Relaxed crystal structures

Ti2NbAlB8 (P6/mmm), relaxed in r2SCAN:
{"group": "P6/mmm", "cell": {"a": 3.03, "c": 13.137}, "sites": [["Ti", "2e", 0, 0, 0.2478], ["Nb", "1a", 0, 0, 0], ["Al", "1b", 0, 0, 0.5], ["B", "4h", "1/3", "2/3", 0.1296], ["B", "4h", "1/3", "2/3", 0.377]]}

Ti3Nb2B6 (Cmmm), relaxed in r2SCAN:
{"group": "Cmmm", "cell": {"a": 3.073, "b": 22.567, "c": 3.275}, "sites": [["Ti", "2a", 0, 0, 0], ["Ti", "4i", 0, 0.3875, 0], ["Nb", "4j", 0, 0.1926, 0.5], ["B", "4i", 0, 0.272, 0], ["B", "4j", 0, 0.0797, 0.5], ["B", "4j", 0, 0.4611, 0.5]]}

Ti3Nb13 (Amm2), relaxed in r2SCAN:
{"group": "Amm2", "cell": {"a": 6.593, "b": 9.296, "c": 9.323}, "sites": [["Ti", "2a", 0, 0, 0], ["Ti", "4c", 0.2596, 0, 0.2555], ["Nb", "2a", 0, 0, 0.5038], ["Nb", "2b", 0.5, 0, 0.0017], ["Nb", "2b", 0.5, 0, 0.5057], ["Nb", "4c", 0.2505, 0, 0.7537], ["Nb", "4d", 0, 0.2472, 0.7555], ["Nb", "4e", 0.5, 0.2483, 0.7536], ["Nb", "8f", 0.2498, 0.2488, 0.5039]]}

Ti3Nb13 (Pm-3m), relaxed in r2SCAN:
{"group": "Pm-3m", "cell": {"a": 6.593}, "sites": [["Ti", "3c", 0, 0.5, 0.5], ["Nb", "1a", 0, 0, 0], ["Nb", "1b", 0.5, 0.5, 0.5], ["Nb", "3d", 0.5, 0, 0], ["Nb", "8g", 0.2484, 0.2484, 0.2484]]}

Nb2B3 (Cmcm), relaxed in r2SCAN:
{"group": "Cmcm", "cell": {"a": 3.308, "b": 19.487, "c": 3.128}, "sites": [["Nb", "4c", 0, 0.0689, 0.25], ["Nb", "4c", 0, 0.7975, 0.25], ["B", "4c", 0, 0.3844, 0.25], ["B", "4c", 0, 0.477, 0.25], ["B", "4c", 0, 0.6652, 0.25]]}

TiNbB3 (Cmcm), relaxed in r2SCAN:
{"group": "Cmcm", "cell": {"a": 3.264, "b": 19.256, "c": 3.085}, "sites": [["Ti", "4c", 0, 0.0678, 0.25], ["Nb", "4c", 0, 0.7975, 0.25], ["B", "4c", 0, 0.387, 0.25], ["B", "4c", 0, 0.4774, 0.25], ["B", "4c", 0, 0.6616, 0.25]]}

Nb2AlB6 (P6/mmm), relaxed in r2SCAN:
{"group": "P6/mmm", "cell": {"a": 5.288, "c": 3.325}, "sites": [["Nb", "2c", "1/3", "2/3", 0], ["Al", "1a", 0, 0, 0], ["B", "6k", 0.3293, 0, 0.5]]}
